Relaxed structures: Cmcm SnSe(010) on P63/mmc SrIn2P2(0001)

5 cells of SnSe(010) on 6 of SrIn2P2(0001), with [001] along [11-20]; the film is strained by +0.3% and −2.9% in the plane and +0.7% along its normal. The learned potential PET-MAD placed the film on the substrate, for up to three pairs of terminations. DFT then relaxed up to 6 Å on each side of the interface, with the rest of the substrate held and the rest of the film rigid, and the same atoms of each slab alone.

The interface (36 In, 36 P, 40 Se, 40 Sn and 18 Sr atoms), relaxed in r2SCAN+rVV10:
170
Lattice="4.1076 0 0 0 21.3436 0 0 0 61.44" pbc="T T F"
In 2.053 1.188 6.763
In 0 4.745 6.763
In 2.053 8.302 6.763
In 0 11.859 6.763
In 2.053 15.417 6.763
In 0 18.974 6.763
P 0 2.374 7.975
P 2.054 5.932 7.975
P 0 9.489 7.975
P 2.054 13.046 7.975
P 0 16.604 7.975
P 2.054 20.161 7.975
Sr 0 0.002 9.902
Sr 2.054 3.559 9.902
Sr 0 7.116 9.902
Sr 2.054 10.674 9.902
Sr 0 14.231 9.902
Sr 2.054 17.788 9.902
P 2.054 1.186 11.885
P 0 4.743 11.885
P 2.054 8.3 11.885
P 0 11.858 11.885
P 2.054 15.415 11.885
P 0 18.972 11.885
In 0 2.372 13.02
In 2.054 5.929 13.02
In 0 9.486 13.02
In 2.054 13.043 13.02
In 0 16.601 13.02
In 2.054 20.158 13.02
In 0 2.372 15.798
In 2.054 5.929 15.798
In 0 9.486 15.798
In 2.054 13.043 15.798
In 0 16.601 15.798
In 2.054 20.158 15.798
P 2.054 1.186 16.933
P 0 4.743 16.933
P 2.054 8.3 16.933
P 0 11.858 16.933
P 2.054 15.415 16.933
P 0 18.972 16.933
Sr 0 0 18.879
Sr 2.054 3.557 18.879
Sr 0 7.114 18.879
Sr 2.054 10.672 18.879
Sr 0 14.229 18.879
Sr 2.054 17.786 18.879
P 0 2.372 20.825
P 2.054 5.929 20.825
P 0 9.486 20.825
P 2.054 13.043 20.825
P 0 16.601 20.825
P 2.054 20.158 20.825
In 2.054 1.186 21.96
In 0 4.743 21.96
In 2.054 8.3 21.96
In 0 11.858 21.96
In 2.054 15.415 21.96
In 0 18.972 21.96
In 2.054 1.186 24.738
In 0 4.743 24.738
In 2.054 8.3 24.738
In 0 11.858 24.738
In 2.054 15.415 24.738
In 0 18.972 24.738
P 0 2.372 25.873
P 2.054 5.929 25.873
P 0 9.486 25.873
P 2.054 13.043 25.873
P 0 16.601 25.873
P 2.054 20.158 25.873
Sr 2.053 3.565 27.755
Sr 4.106 7.17 27.795
Sr 2.056 10.663 27.828
Sr 0.001 14.199 27.796
Sr 2.054 17.801 27.834
Sr 0 21.325 27.889
P 4.104 4.782 29.699
P 0.005 11.837 29.682
P 2.054 15.372 29.737
P 2.053 8.313 29.78
P 2.053 1.239 29.868
P 0.001 18.973 29.866
In 4.107 2.478 30.826
In 2.047 5.978 30.75
In 0 16.542 30.756
In 2.059 12.931 30.91
In 0.012 9.541 31.067
In 2.054 20.101 31.189
Se 0.011 3.09 33.417
Se 4.101 16.002 33.362
Sn 2.108 5.106 33.504
Sn 2.175 9.445 33.54
Sn 2.055 0.574 33.715
Sn 2.054 17.976 33.678
Sn 2.072 13.572 33.757
Se 4.104 7.176 33.949
Se 4.106 11.644 34.189
Se 4.105 20.153 34.338
Se 2.047 4.935 36.168
Se 2.063 9.323 36.522
Se 2.053 17.819 36.451
Se 2.051 0.948 36.645
Sn 4.103 6.938 36.649
Se 2.056 13.694 36.848
Sn 0.008 11.186 36.914
Sn 0 19.658 37.009
Sn 4.104 2.648 37.284
Sn 0.003 15.35 37.468
Sn 2.057 3.29 39.913
Sn 2.057 7.559 39.913
Sn 2.057 11.828 39.913
Sn 2.057 16.096 39.913
Sn 2.057 20.365 39.913
Se 0.004 1.155 40.194
Se 0.004 5.424 40.194
Se 0.004 9.693 40.194
Se 0.004 13.961 40.194
Se 0.004 18.23 40.194
Se 2.057 3.289 42.634
Se 2.057 7.558 42.634
Se 2.057 11.827 42.634
Se 2.057 16.096 42.634
Se 2.057 20.364 42.634
Sn 0.003 1.155 42.915
Sn 0.003 5.424 42.915
Sn 0.003 9.693 42.915
Sn 0.003 13.961 42.915
Sn 0.003 18.23 42.915
Sn 2.057 1.156 45.822
Sn 2.057 5.424 45.822
Sn 2.057 9.693 45.822
Sn 2.057 13.962 45.822
Sn 2.057 18.231 45.822
Se 0.004 3.29 46.103
Se 0.004 7.558 46.103
Se 0.004 11.827 46.103
Se 0.004 16.096 46.103
Se 0.004 20.364 46.103
Se 2.057 1.155 48.542
Se 2.057 5.424 48.542
Se 2.057 9.692 48.542
Se 2.057 13.961 48.542
Se 2.057 18.23 48.542
Sn 0.003 3.289 48.824
Sn 0.003 7.558 48.824
Sn 0.003 11.827 48.824
Sn 0.003 16.096 48.824
Sn 0.003 20.364 48.824
Sn 2.03 3.252 51.773
Sn 2.03 7.521 51.773
Sn 2.03 11.79 51.773
Sn 2.03 16.058 51.773
Sn 2.03 20.327 51.773
Se 0.006 1.141 52.041
Se 0.006 5.41 52.041
Se 0.006 9.678 52.041
Se 0.006 13.947 52.041
Se 0.006 18.216 52.041
Se 2.067 3.273 54.48
Se 2.067 7.542 54.48
Se 2.067 11.811 54.48
Se 2.067 16.079 54.48
Se 2.067 20.348 54.48
Sn 0.005 1.135 54.751
Sn 0.005 5.404 54.751
Sn 0.005 9.672 54.751
Sn 0.005 13.941 54.751
Sn 0.005 18.21 54.751

The strained slab of Cmcm SnSe(010) alone (40 Se and 40 Sn atoms), relaxed in r2SCAN+rVV10:
80
Lattice="4.1076 0 0 0 21.3436 0 0 0 34.56" pbc="T T F"
Sn 2.079 1.417 6.902
Sn 2.079 5.686 6.905
Sn 2.079 9.955 6.906
Sn 2.079 14.225 6.905
Sn 2.079 18.494 6.903
Se 0.025 3.346 7.229
Se 0.025 7.615 7.231
Se 0.025 11.885 7.231
Se 0.025 16.155 7.229
Se 0.025 20.422 7.228
Se 2.079 1.22 9.602
Se 2.079 5.487 9.604
Se 2.079 9.756 9.605
Se 2.078 14.025 9.604
Se 2.078 18.294 9.602
Sn 0.025 3.561 9.936
Sn 0.025 7.83 9.938
Sn 0.024 12.099 9.938
Sn 0.024 16.368 9.937
Sn 0.025 20.637 9.935
Sn 2.071 3.228 12.833
Sn 2.071 7.497 12.833
Sn 2.071 11.766 12.833
Sn 2.071 16.034 12.833
Sn 2.071 20.303 12.833
Se 0.018 1.093 13.114
Se 0.018 5.362 13.114
Se 0.018 9.631 13.114
Se 0.018 13.9 13.114
Se 0.018 18.168 13.114
Se 2.071 3.228 15.554
Se 2.071 7.496 15.554
Se 2.071 11.765 15.554
Se 2.071 16.034 15.554
Se 2.071 20.302 15.554
Sn 0.017 1.093 15.835
Sn 0.017 5.362 15.835
Sn 0.017 9.631 15.835
Sn 0.017 13.899 15.835
Sn 0.017 18.168 15.835
Sn 2.071 1.094 18.742
Sn 2.071 5.363 18.742
Sn 2.071 9.631 18.742
Sn 2.071 13.9 18.742
Sn 2.071 18.169 18.742
Se 0.018 3.228 19.023
Se 0.018 7.497 19.023
Se 0.018 11.765 19.023
Se 0.018 16.034 19.023
Se 0.018 20.303 19.023
Se 2.071 1.093 21.463
Se 2.071 5.362 21.463
Se 2.071 9.631 21.463
Se 2.071 13.899 21.463
Se 2.071 18.168 21.463
Sn 0.017 3.228 21.744
Sn 0.017 7.496 21.744
Sn 0.017 11.765 21.744
Sn 0.017 16.034 21.744
Sn 0.017 20.303 21.744
Sn 2.044 3.191 24.693
Sn 2.044 7.459 24.693
Sn 2.044 11.728 24.693
Sn 2.044 15.997 24.693
Sn 2.044 20.265 24.693
Se 0.021 1.079 24.961
Se 0.021 5.348 24.961
Se 0.021 9.617 24.961
Se 0.021 13.885 24.961
Se 0.021 18.154 24.961
Se 2.082 3.211 27.401
Se 2.082 7.48 27.401
Se 2.082 11.749 27.401
Se 2.082 16.018 27.401
Se 2.082 20.286 27.401
Sn 0.019 1.073 27.671
Sn 0.019 5.342 27.671
Sn 0.019 9.611 27.671
Sn 0.019 13.879 27.671
Sn 0.019 18.148 27.671
